Relaxed structures from a DFT study of one V atom on free-standing pristine monolayer 1T-PtSe2

They can include metastable forms and reference structures, such as a clean host or a free molecule. Learned potentials proposed many of the starting structures, and made any amorphous part.

A slab (Pt16Se32V, net moment 1 μB), relaxed in r2SCAN+rVV10:
49
Lattice="14.737 0 0 -7.3685 12.7626 0 0 0 17" pbc="T T F"
Se -4.296 12.412 6.607
Se 4.66 2.697 6.816
Se -0.863 12.262 6.816
Se 0.921 2.65 6.867
Se 12.014 2.648 6.918
Se 8.346 2.694 6.87
Se -0.921 5.852 6.891
Se 2.762 5.863 6.903
Se 6.474 5.923 6.928
Se 10.141 5.893 6.918
Se -2.773 9.048 6.867
Se 0.93 9.035 6.903
Se 2.838 12.221 6.928
Se 4.597 9.038 7.028
Se 8.203 9.049 6.98
Se 6.41 12.155 6.981
Pt -6.287 11.262 7.968
Pt 2.841 1.628 8.135
Pt -2.698 11.222 8.136
Pt 6.497 1.626 8.155
Pt 10.16 1.604 8.228
Pt 13.821 1.573 8.238
Pt -2.755 4.793 8.223
Pt 0.919 4.777 8.212
Pt 4.618 4.792 8.196
Pt 8.309 4.81 8.228
Pt -0.932 7.983 8.212
Pt 10.113 7.996 8.238
Pt 0.93 11.179 8.196
Pt 2.734 7.962 8.276
Pt 6.405 7.957 8.368
Pt 4.566 11.143 8.369
Se 1.002 0.543 9.501
Se 8.298 0.545 9.519
Se 4.659 0.565 9.459
Se -0.913 3.719 9.544
Se 2.782 3.723 9.521
Se 6.462 3.726 9.519
Se -2.764 6.925 9.545
Se -0.914 10.123 9.521
Se -4.557 10.171 9.502
Se 11.985 0.552 9.61
Se 10.14 3.73 9.552
Se 4.53 6.829 9.627
Se 0.881 6.892 9.558
Se 8.31 6.916 9.61
Se 2.651 10.084 9.627
Se 5.863 9.767 10.102
V 7.932 10.964 10.393

A slab (Pt16Se32V, net moment 1 μB), relaxed in r2SCAN+rVV10:
49
Lattice="14.737 0 0 -7.3685 12.7626 0 0 0 17" pbc="T T F"
Se 11.831 2.741 6.365
Se 8.38 2.757 6.352
Se 10.092 5.72 6.352
Se -0.96 5.873 6.436
Se 2.723 5.876 6.442
Se 6.409 5.872 6.436
Se 0.883 9.062 6.443
Se 4.563 9.062 6.442
Se 2.723 12.252 6.436
Se 0.928 2.66 6.47
Se 4.519 2.658 6.469
Se -2.799 9.118 6.472
Se 8.247 9.115 6.47
Se -1.006 12.222 6.472
Se 6.45 12.224 6.471
Se -4.645 12.253 6.556
Pt 6.444 1.638 7.685
Pt 13.744 1.637 7.699
Pt 10.093 7.958 7.685
Pt 10.095 1.626 7.751
Pt 0.882 4.809 7.767
Pt 4.566 4.808 7.766
Pt 8.258 4.804 7.754
Pt 11.928 4.802 7.751
Pt -0.962 8 7.767
Pt 2.723 7.999 7.77
Pt 6.409 8 7.766
Pt 0.88 11.19 7.767
Pt 4.566 11.189 7.768
Pt 2.724 1.622 7.87
Pt -2.802 11.19 7.876
Pt 8.247 11.189 7.871
Se 8.245 0.581 9.052
Se 11.937 0.575 9.062
Se -0.976 3.732 9.062
Se 6.425 3.727 9.055
Se 10.093 3.744 9.095
Se 2.725 3.78 9.125
Se -2.828 6.927 9.052
Se 0.876 6.933 9.092
Se 4.572 6.932 9.091
Se 8.274 6.929 9.055
Se -0.931 10.109 9.127
Se 2.723 10.133 9.092
Se 6.378 10.108 9.126
Se 0.902 0.544 9.279
Se 4.531 0.54 9.293
Se -4.648 10.165 9.294
V -4.657 12.261 10.649

A slab (Pt16Se32V, net moment 1 μB), relaxed in r2SCAN+rVV10:
49
Lattice="14.737 0 0 -7.3685 12.7626 0 0 0 17" pbc="T T F"
Se -4.337 12.366 6.785
Se 1.007 2.708 6.929
Se 4.679 2.685 6.922
Se -0.94 5.844 7.027
Se 2.776 5.849 6.973
Se 6.512 5.94 7.049
Se -2.785 9.041 7.022
Se 0.902 9.03 7.036
Se -0.858 12.255 6.958
Se 8.399 2.681 7.053
Se 10.14 5.884 7.069
Se 4.574 9.03 7.137
Se 2.779 12.219 7.107
Se 12.018 2.623 7.15
Se 8.233 9.156 7.214
Se 6.385 12.205 7.294
Pt 2.867 1.643 8.218
Pt 6.497 1.619 8.291
Pt 0.933 4.781 8.314
Pt 4.64 4.796 8.284
Pt -2.726 11.194 8.291
Pt -6.255 11.293 8.323
Pt 10.157 1.583 8.446
Pt -0.849 1.688 8.442
Pt -2.76 4.805 8.394
Pt 8.319 4.814 8.386
Pt 2.712 7.929 8.382
Pt -4.615 8.013 8.398
Pt -0.947 7.972 8.354
Pt 0.895 11.155 8.37
Pt 6.409 7.991 8.497
Pt 4.389 11.033 8.587
Se 4.655 0.567 9.584
Se 2.812 3.738 9.607
Se 8.256 0.526 9.692
Se 6.454 3.732 9.651
Se 10.144 3.738 9.738
Se -0.883 3.785 9.713
Se 4.533 6.829 9.716
Se -2.772 6.935 9.701
Se 0.874 6.871 9.681
Se -0.956 10.099 9.679
Se -4.538 10.186 9.664
Se 1.092 0.714 9.813
Se 8.3 6.927 9.752
Se 2.548 9.97 9.813
V 6.507 12.056 9.796
Se 11.654 0.3 10.112
Se 5.89 9.775 10.215

A slab (Pt16Se32V, net moment 3 μB), relaxed in r2SCAN+rVV10:
49
Lattice="14.737 0 0 -7.3685 12.7626 0 0 0 17" pbc="T T F"
Pt -6.242 11.049 6.913
Se 8.176 8.667 6.985
Se -4.339 12.515 6.983
Se 6.346 12.289 7.136
Se 8.288 2.659 7.239
Se 10.114 5.847 7.238
Se -2.816 9.07 7.23
Se -0.927 12.247 7.238
Se 11.991 2.646 7.257
Se 0.915 2.677 7.286
Se 4.591 2.703 7.281
Se 6.401 5.84 7.281
Se -0.939 5.863 7.261
Se 2.745 5.86 7.301
Se 0.9 9.048 7.261
Se 4.586 9.036 7.286
Se 2.783 12.222 7.257
Pt 10.081 7.982 8.544
Pt -2.793 11.208 8.544
Pt -0.912 1.591 8.602
Pt 2.772 1.648 8.604
Pt 6.444 1.611 8.574
Pt 10.133 1.594 8.574
Pt 0.892 4.807 8.613
Pt 4.58 4.801 8.637
Pt 8.275 4.781 8.574
Pt 11.957 4.787 8.574
Pt 6.406 7.943 8.605
Pt -0.961 7.999 8.574
Pt 2.731 7.99 8.613
Pt 0.911 11.181 8.574
Pt 4.613 11.161 8.602
V 8.222 11.205 9.271
Se 4.606 0.549 9.903
Se 8.284 0.543 9.894
Se 11.973 0.532 9.915
Se -0.951 3.736 9.927
Se 6.445 3.723 9.923
Se 10.119 3.721 9.894
Se -2.811 6.937 9.886
Se 0.873 6.941 9.924
Se 8.275 6.903 9.904
Se -0.966 10.132 9.886
Se 2.736 10.122 9.927
Se 2.724 3.75 9.972
Se 4.561 6.933 9.973
Se -4.506 10.046 10.006
Se 0.936 0.72 10.086
Se 6.291 9.996 10.087

A slab (Pt16Se32V, net moment 1 μB), relaxed in r2SCAN+rVV10:
49
Lattice="14.737 0 0 -7.3685 12.7626 0 0 0 17" pbc="T T F"
Se 4.737 2.736 6.351
Se 8.158 2.734 6.352
Se 6.445 5.733 6.365
Se -0.923 5.853 6.443
Se 2.76 5.851 6.436
Se 10.131 5.851 6.436
Se -2.763 9.039 6.443
Se 0.916 9.039 6.443
Se -0.923 12.232 6.437
Se 0.87 2.635 6.472
Se 12.022 2.636 6.472
Se 4.599 9.092 6.472
Se 8.292 9.092 6.472
Se -4.652 12.202 6.471
Se 2.805 12.202 6.471
Se 6.445 12.232 6.557
Pt 2.797 1.617 7.685
Pt 10.095 1.617 7.686
Pt 6.446 7.94 7.7
Pt 6.446 1.605 7.754
Pt 0.919 4.785 7.767
Pt 4.612 4.785 7.751
Pt 8.279 4.785 7.751
Pt 11.972 4.785 7.768
Pt -4.607 7.978 7.769
Pt -0.923 7.977 7.771
Pt 2.761 7.977 7.768
Pt -2.766 11.169 7.766
Pt 0.919 11.169 7.767
Pt -0.923 1.597 7.878
Pt -6.447 11.166 7.873
Pt 4.6 11.166 7.872
Se 4.597 0.557 9.055
Se 8.294 0.557 9.055
Se 2.782 3.705 9.052
Se 6.446 3.725 9.095
Se 10.109 3.706 9.052
Se -0.923 3.758 9.128
Se -2.771 6.91 9.093
Se 0.925 6.91 9.092
Se 4.622 6.906 9.062
Se 8.269 6.906 9.062
Se -4.576 10.088 9.127
Se -0.923 10.112 9.092
Se 2.73 10.088 9.127
Se 0.887 0.51 9.296
Se 12 0.511 9.295
Se 6.444 10.128 9.281
V 6.444 12.218 10.649

A slab (Pt16Se32V, net moment 1 μB), relaxed in r2SCAN+rVV10:
49
Lattice="14.737 0 0 -7.3685 12.7626 0 0 0 17" pbc="T T F"
Se 8.106 8.706 6.949
Se -4.407 12.555 6.947
Se 10.131 5.772 7.039
Se -2.79 9.054 6.998
Se 6.437 12.235 6.958
Se -0.855 12.268 7.039
Se 8.377 2.607 7.111
Se 12.037 2.634 7.093
Se 0.971 2.727 7.146
Se 4.652 2.688 7.104
Se 2.761 5.849 7.149
Se 6.444 5.793 7.104
Se -0.92 5.853 7.088
Se 0.917 9.034 7.088
Se 4.569 8.96 7.146
Se 2.814 12.186 7.093
Pt -6.16 11.001 7.42
Pt 10.078 7.926 8.301
Pt -2.747 11.237 8.301
Pt 6.5 1.598 8.412
Pt 10.199 1.555 8.414
Pt 8.312 4.736 8.412
Pt -2.759 4.784 8.403
Pt -0.96 7.997 8.383
Pt 0.923 11.162 8.403
Pt -0.855 1.694 8.466
Pt 2.828 1.707 8.495
Pt 0.909 4.825 8.476
Pt 4.606 4.783 8.466
Pt 6.381 7.862 8.496
Pt 2.721 7.965 8.476
Pt 4.551 11.058 8.466
Se -4.79 10.209 9.305
V 6.996 11.912 9.3
Se 4.662 0.54 9.727
Se 8.338 0.514 9.739
Se 10.169 3.686 9.739
Se -2.803 6.945 9.69
Se 8.309 6.857 9.727
Se -0.97 10.12 9.691
Se 6.468 3.709 9.771
Se -0.946 3.82 9.81
Se 2.763 3.807 9.846
Se 4.53 6.868 9.847
Se 0.845 6.955 9.78
Se 2.664 10.074 9.81
Se 12.112 0.45 9.855
Se 0.995 0.977 10.053
Se 6.096 9.815 10.052
